Relaxed point defects in BiSb3Te6 (R-3m)

Each is one defect in a periodic cell, named by the atoms that it adds and removes. Nearby atoms may have rearranged, and its site needn't be the most stable one. Unless it was free, the lattice is the bulk crystal's, which may come from another functional.

One interstitial Ag atom (AgBi6Sb18Te36, atomic moments summing to 0.5 μB), relaxed in r2SCAN+rVV10:
61
Lattice="-4.3141 -2.4908 -10.3688 8.6282 4.9815 -10.3688 0 -14.9446 0" pbc="T T T"
Sb 4.348 -0.042 -18.772
Bi 4.279 -7.482 -18.675
Te 4.321 -2.506 -17.052
Te 2.229 1.27 -17.051
Te 4.301 -10.037 -16.99
Te 2.093 -6.194 -16.967
Te 2.115 -8.756 -14.157
Te 4.305 -4.916 -14.153
Te 6.427 -1.289 -14.157
Te -0.016 -12.411 -14.067
Te 6.528 -8.752 -14.14
Te -0.002 -5 -14.072
Te 2.192 -1.309 -14.067
Te 4.316 2.476 -14.073
Sb 2.187 -11.201 -12.382
Sb 0.024 -7.492 -12.416
Bi 4.331 -7.455 -12.448
Sb -2.154 -3.793 -12.356
Sb 6.474 -3.73 -12.419
Sb 4.342 -0.005 -12.382
Sb 6.509 3.742 -12.403
Sb -2.165 -11.18 -12.322
Sb 2.187 -3.781 -12.318
Bi -0.022 -0.025 -12.27
Te 0.006 -9.988 -10.379
Te 4.325 -9.95 -10.408
Te -2.142 -6.265 -10.378
Te 2.159 -6.241 -10.377
Te 6.458 -6.219 -10.376
Te 4.31 -2.496 -10.377
Te 2.158 1.232 -10.377
Te 6.5 1.216 -10.408
Te -2.186 -13.704 -10.346
Te -0.009 -2.537 -10.349
Bi 4.339 2.486 -8.482
Sb -0.029 -12.48 -8.369
Sb 2.126 -8.703 -8.438
Sb 6.468 -8.693 -8.407
Sb -2.193 -1.279 -8.356
Sb 2.134 -1.279 -8.38
Sb 6.48 -1.303 -8.433
Sb -2.161 -8.751 -8.341
Bi -0.013 -5.03 -8.308
Sb 4.295 -4.99 -8.331
Te 2.122 -11.176 -6.686
Te 4.315 -7.485 -6.685
Te 4.335 -0.071 -6.685
Te 0.002 -0.015 -6.684
Te -2.113 -11.194 -6.598
Te 0.012 -7.57 -6.607
Te -2.211 -3.733 -6.617
Te 2.2 -3.726 -6.602
Ag 4.317 2.478 -5.191
Te 2.225 -6.287 -3.781
Te 0.011 -2.45 -3.774
Te -0.007 -9.976 -3.7
Te 2.087 1.191 -3.701
Bi 0.037 -5 -2.079
Sb -0.033 -12.442 -1.978
Te 0.001 -7.487 -0.009
Te 0.002 -0.015 -0.009

One interstitial Li atom (Bi12LiSb36Te72, charge +1), relaxed in r2SCAN+rVV10:
121
Lattice="-4.3141 -12.4538 10.3688 -12.9424 2.4908 10.3688 -12.9424 -2.4908 -10.3688" pbc="T T T"
Te -15.053 -3.703 -6.618
Te -10.859 -3.721 -6.605
Te -8.613 -2.423 -3.763
Te -15.043 -6.225 -3.694
Te -12.933 -2.492 -3.679
Te -17.252 -2.434 -3.74
Bi -17.289 -4.978 -2.007
Sb -12.914 -4.987 -1.961
Bi -8.631 -4.98 -2.045
Sb -19.415 -1.255 -1.997
Sb -15.118 -1.255 -1.994
Sb -10.783 -1.246 -2.011
Sb -6.488 -1.241 -2.011
Sb -15.092 -8.715 -1.846
Te -19.405 -11.206 0.002
Te -15.102 -11.221 0.022
Te -17.263 -7.473 0.023
Te -12.932 -7.47 0.026
Te -19.427 -3.738 0.012
Te -15.097 -3.742 0.018
Te -10.777 -3.736 0
Te -6.464 -3.732 -0.012
Te -21.579 -0.014 0.012
Te -17.258 -0.007 0.006
Te -12.939 -0.001 0
Sb -19.39 -13.687 2.005
Sb -15.1 -13.713 2.041
Sb -12.925 -9.95 2.034
Sb -21.556 -9.948 2.001
Sb -23.698 -6.252 1.979
Sb -19.427 -6.221 2.043
Sb -15.077 -6.22 2.039
Sb -10.771 -6.212 2.044
Sb -6.459 -6.243 1.972
Sb -17.25 -2.475 2.01
Bi -12.93 -2.479 2.043
Sb -8.6 -2.459 2.004
Sb -25.892 -2.449 1.982
Bi -4.292 -2.448 2.005
Bi -17.252 -9.962 2.066
Bi -21.575 -2.492 2.053
Te -25.889 -4.987 3.637
Te -21.577 -12.458 3.686
Te -12.952 -12.471 3.707
Te -23.679 -8.697 3.746
Te -6.415 -8.691 3.74
Te -17.272 -4.991 3.712
Te -8.623 -4.985 3.689
Te -4.337 -5.022 3.697
Te -6.522 -1.216 3.743
Te -17.267 -12.521 3.778
Te -19.481 -8.699 3.771
Te -15.049 -8.694 3.779
Te -10.838 -8.695 3.772
Te -21.595 -5.054 3.764
Te -12.947 -5.036 3.776
Te -19.371 -1.227 3.764
Te -15.16 -1.225 3.756
Te -10.727 -1.21 3.751
Te -23.675 -11.238 6.623
Te -19.471 -11.247 6.615
Te -15.037 -11.232 6.612
Te -10.826 -11.23 6.605
Te -17.249 -7.421 6.59
Te -8.602 -7.401 6.602
Te -23.781 -3.765 6.626
Te -19.36 -3.762 6.595
Te -15.147 -3.762 6.588
Te -10.716 -3.756 6.595
Te -6.517 -3.757 6.62
Te -12.927 0.066 6.59
Te -21.574 -7.472 6.678
Te -12.922 -7.465 6.657
Te -4.303 -7.468 6.727
Te -25.856 -7.433 6.671
Te -17.242 0.016 6.659
Te -8.619 0.003 6.681
Bi -17.267 -9.978 8.324
Bi -8.623 -9.963 8.315
Sb -19.425 -6.244 8.323
Sb -15.119 -6.236 8.327
Sb -10.768 -6.234 8.325
Sb -17.272 -2.505 8.332
Bi -12.944 -2.494 8.302
Sb -15.095 1.259 8.326
Bi -25.904 -10.007 8.363
Sb -21.596 -9.999 8.364
Sb -12.948 -9.982 8.358
Sb -4.304 -10.005 8.383
Sb -23.736 -6.211 8.396
Sb -6.498 -6.204 8.384
Sb -8.642 -2.508 8.366
Sb -10.805 1.231 8.362
Te -15.1 -8.716 10.348
Te -17.262 -4.986 10.341
Te -12.932 -4.984 10.342
Te -15.095 -1.234 10.344
Te -12.937 -12.451 10.36
Te -8.616 -12.442 10.355
Te -23.731 -8.723 10.379
Te -19.418 -8.72 10.368
Te -10.771 -8.718 10.354
Te -21.567 -4.982 10.368
Te -8.624 -4.982 10.368
Te -10.792 -1.25 10.365
Te -12.939 2.49 10.368
Sb -15.101 -3.74 12.21
Sb -17.28 -7.469 12.328
Sb -23.706 -11.216 12.378
Sb -19.414 -11.21 12.378
Sb -15.078 -11.201 12.362
Sb -10.781 -11.2 12.364
Bi -21.565 -7.475 12.412
Bi -12.908 -7.478 12.374
Te -17.264 -9.963 14.047
Te -21.583 -10.03 14.13
Te -12.944 -10.021 14.108
Te -15.153 -6.23 14.061
Li -15.09 -3.735 15.546
Te -15.142 -8.754 16.985
Te -19.338 -8.734 16.973

One interstitial Cl atom (Bi6ClSb18Te36, charge +1), relaxed in r2SCAN+rVV10:
61
Lattice="-4.3141 -2.4908 -10.3688 8.6282 4.9815 -10.3688 0 -14.9446 0" pbc="T T T"
Sb 4.347 0.138 -18.762
Bi 4.298 -7.587 -18.666
Te 4.321 -2.27 -17.142
Te 2.211 -13.659 -16.989
Te 4.42 -10.124 -17.042
Cl 2.827 -5.073 -16.888
Te 1.664 -7.409 -16.747
Te 6.523 -8.678 -14.175
Te 0.017 -12.374 -14.065
Te 4.269 -12.447 -14.067
Te 0.004 -5.069 -14.128
Te 2.19 -1.294 -14.142
Te 6.393 -1.285 -14.122
Te 4.393 -4.904 -13.986
Te 2.127 -8.916 -13.879
Sb 6.535 -11.103 -12.53
Sb -2.189 -11.195 -12.448
Sb -0.045 -7.486 -12.388
Sb -2.106 -3.725 -12.407
Sb 2.173 -3.743 -12.394
Bi 0.022 -0.021 -12.409
Sb 4.324 0.013 -12.442
Bi 4.338 -7.462 -12.311
Sb 6.476 -3.696 -12.285
Sb 2.169 -11.285 -12.211
Te 2.041 -6.293 -10.458
Te -2.19 -6.208 -10.404
Te 6.488 -6.217 -10.383
Te 0.008 -2.532 -10.406
Te 4.292 -2.47 -10.386
Te 6.454 1.369 -10.428
Te -2.19 -13.665 -10.312
Te -0.022 -10.005 -10.283
Te 4.321 -9.975 -10.321
Te -4.294 -9.928 -10.333
Te 2.122 1.171 -10.275
Sb 4.121 -5.01 -8.583
Sb 6.501 -0.92 -8.62
Sb 1.997 -8.811 -8.464
Sb 6.504 -8.764 -8.403
Sb -2.113 -1.277 -8.404
Sb -0.03 -12.477 -8.278
Bi 4.244 -12.444 -8.273
Sb -2.207 -8.693 -8.346
Bi -0.053 -4.992 -8.321
Sb 2.141 -1.254 -8.323
Te 4.425 -7.432 -6.715
Te 2.177 -3.759 -6.654
Te 4.327 -0.074 -6.651
Te -2.137 -11.175 -6.601
Te 2.083 -11.156 -6.569
Te -0.028 -7.547 -6.626
Te -2.2 -3.686 -6.599
Te -0.001 -0.035 -6.625
Te 2.126 -13.71 -3.782
Te 2.177 -6.289 -3.797
Te 0.012 -2.427 -3.802
Te -0.028 -9.932 -3.705
Bi 0.003 -4.969 -2.051
Sb 0.036 -12.438 -2.04
Te 0.037 -14.904 -0.103

One interstitial Cl atom (Bi6ClSb18Te36, atomic moments summing to 0.6 μB), relaxed in r2SCAN+rVV10:
61
Lattice="-4.3141 -2.4908 -10.3688 8.6282 4.9815 -10.3688 0 -14.9446 0" pbc="T T T"
Sb 4.36 0.171 -18.785
Bi 4.243 -7.554 -18.622
Te 4.356 -2.208 -17.17
Te 4.394 -10.13 -17.061
Te 2.202 -13.661 -16.993
Cl 2.908 -4.963 -16.926
Te 1.733 -7.47 -16.692
Te 6.498 -8.684 -14.184
Te 4.259 -12.46 -14.062
Te -0.013 -12.405 -14.092
Te 0.016 -5.067 -14.113
Te 2.188 -1.304 -14.126
Te 6.392 -1.271 -14.132
Te 4.377 -4.905 -13.982
Te 2.107 -8.942 -13.86
Sb 6.506 -11.111 -12.518
Sb -2.135 -11.167 -12.393
Sb -0.039 -7.497 -12.366
Sb -2.111 -3.73 -12.421
Sb 2.186 -3.746 -12.351
Bi -0.005 -0.012 -12.406
Sb 4.319 -0.004 -12.424
Bi 4.335 -7.46 -12.312
Sb 6.504 -3.7 -12.315
Sb 2.139 -11.303 -12.205
Te 2.056 -6.306 -10.423
Te -2.191 -6.198 -10.401
Te 6.48 -6.216 -10.386
Te 0.003 -2.533 -10.397
Te 4.319 -2.478 -10.367
Te 6.463 1.389 -10.448
Te -2.209 -13.663 -10.342
Te -0.054 -10.025 -10.348
Te 4.292 -9.994 -10.337
Te -4.299 -9.924 -10.335
Te 2.117 1.15 -10.282
Sb 6.539 -0.907 -8.582
Sb 4.16 -5.036 -8.52
Sb 6.479 -8.776 -8.436
Sb -2.184 -8.696 -8.371
Sb -2.123 -1.257 -8.423
Sb -0.051 -12.47 -8.309
Bi 4.251 -12.455 -8.288
Sb 2.049 -8.825 -8.347
Bi -0.032 -4.988 -8.317
Sb 2.155 -1.27 -8.338
Te 4.334 -7.476 -6.763
Te 4.333 -0.076 -6.651
Te -2.134 -11.169 -6.608
Te 2.07 -11.203 -6.556
Te -0.019 -7.543 -6.605
Te 2.189 -3.759 -6.628
Te -2.198 -3.663 -6.615
Te -0.006 -0.025 -6.644
Te 2.185 -6.273 -3.796
Te 0.002 -2.419 -3.805
Te 2.116 1.219 -3.8
Te -0.025 -9.923 -3.713
Sb 0.03 -12.426 -2.079
Bi 0.004 -4.966 -2.058
Te 0.024 -14.873 -0.124

One interstitial Cl atom (Bi12ClSb36Te72, charge -1), relaxed in r2SCAN+rVV10:
121
Lattice="-4.3141 -12.4538 10.3688 -12.9424 2.4908 10.3688 -12.9424 -2.4908 -10.3688" pbc="T T T"
Te -10.998 -3.594 -6.77
Te -15.063 -3.695 -6.623
Te -15.048 -6.228 -3.767
Te -17.234 -2.422 -3.76
Te -12.879 -2.497 -3.657
Te -10.995 -6.346 -3.621
Te -8.608 -2.258 -3.583
Bi -8.651 -5.008 -2.096
Sb -15.102 -8.719 -2.032
Bi -17.262 -4.98 -2.038
Sb -15.093 -1.265 -2.016
Sb -19.405 -1.243 -1.998
Sb -12.994 -5.035 -1.945
Sb -10.783 -1.199 -1.93
Sb -6.482 -1.189 -1.927
Te -15.097 -11.151 -0.057
Te -17.219 -7.489 -0.062
Te -19.399 -11.196 -0.009
Te -12.971 -7.481 0.039
Te -8.628 -7.446 -0.002
Te -6.493 -3.752 -0.009
Te -23.7 -3.719 0.023
Te -19.44 -3.72 0.006
Te -15.097 -3.739 0
Te -10.762 -3.749 0.002
Te -21.57 -0.031 0.012
Te -12.979 0.014 0.06
Sb -15.145 -13.652 1.939
Sb -23.719 -6.288 1.925
Sb -19.414 -6.28 1.93
Sb -25.924 -2.439 1.943
Sb -17.199 -2.435 1.942
Sb -19.397 -13.678 2.01
Sb -21.556 -9.959 2.002
Bi -17.241 -9.952 2.035
Sb -12.929 -9.967 2.015
Sb -15.11 -6.21 2.018
Sb -10.795 -6.229 2.007
Sb -6.451 -6.227 2.003
Bi -12.939 -2.491 2.047
Sb -8.619 -2.481 2.004
Bi -4.311 -2.482 2.033
Bi -21.549 -2.463 2.145
Te -21.59 -5.236 3.582
Te -19.184 -1.109 3.618
Te -12.95 -12.496 3.658
Te -21.565 -12.446 3.709
Te -23.688 -8.711 3.737
Te -19.465 -8.706 3.738
Te -25.858 -4.97 3.663
Te -17.324 -4.973 3.656
Te -8.639 -4.995 3.692
Te -17.251 -12.479 3.758
Te -15.061 -8.692 3.764
Te -10.851 -8.704 3.759
Te -6.433 -8.691 3.767
Te -12.969 -5.053 3.764
Te -4.309 -5.034 3.759
Te -15.149 -1.243 3.77
Te -10.74 -1.232 3.769
Te -6.526 -1.223 3.766
Cl -21.565 -2.491 5.159
Te -23.667 -11.226 6.611
Te -19.453 -11.235 6.608
Te -15.05 -11.224 6.634
Te -10.833 -11.218 6.635
Te -4.285 -7.463 6.638
Te -25.868 -7.436 6.605
Te -17.266 -7.446 6.612
Te -8.62 -7.417 6.601
Te -15.136 -3.775 6.628
Te -10.733 -3.761 6.614
Te -6.519 -3.75 6.608
Te -12.948 0.051 6.622
Te -12.951 -7.48 6.665
Te -21.56 -7.429 6.715
Te -17.284 -0.014 6.707
Te -8.619 0.008 6.689
Te -19.224 -3.869 6.773
Bi -25.886 -9.971 8.339
Bi -17.272 -9.973 8.336
Bi -8.626 -9.958 8.338
Sb -4.314 -9.976 8.349
Sb -10.799 -6.234 8.347
Sb -6.473 -6.231 8.337
Bi -12.944 -2.5 8.349
Sb -21.587 -9.96 8.353
Sb -12.963 -9.968 8.371
Sb -19.369 -6.269 8.429
Sb -23.802 -6.249 8.419
Sb -15.123 -6.247 8.362
Sb -17.223 -2.543 8.425
Sb -8.637 -2.505 8.376
Sb -15.124 1.226 8.352
Sb -10.805 1.24 8.378
Te -21.542 -12.441 10.333
Te -4.338 -12.433 10.332
Te -12.992 -5.022 10.318
Te -8.63 -5.018 10.316
Te -12.941 -12.423 10.424
Te -8.587 -12.42 10.425
Te -19.415 -8.771 10.429
Te -23.726 -8.712 10.366
Te -15.118 -8.733 10.381
Te -10.787 -8.722 10.372
Te -17.236 -5.004 10.41
Te -15.104 -1.248 10.371
Sb -23.651 -11.178 12.315
Sb -19.407 -11.205 12.402
Sb -15.1 -11.211 12.4
Sb -10.777 -11.205 12.4
Bi -21.566 -7.468 12.41
Sb -17.256 -7.464 12.395
Bi -12.949 -7.483 12.406
Sb -15.081 -3.721 12.394
Te -21.585 -10.002 14.138
Te -17.284 -9.978 14.104
Te -12.957 -10.023 14.142
Te -15.151 -6.206 14.133
Te -15.136 -8.75 16.984
Te -19.363 -8.744 16.984
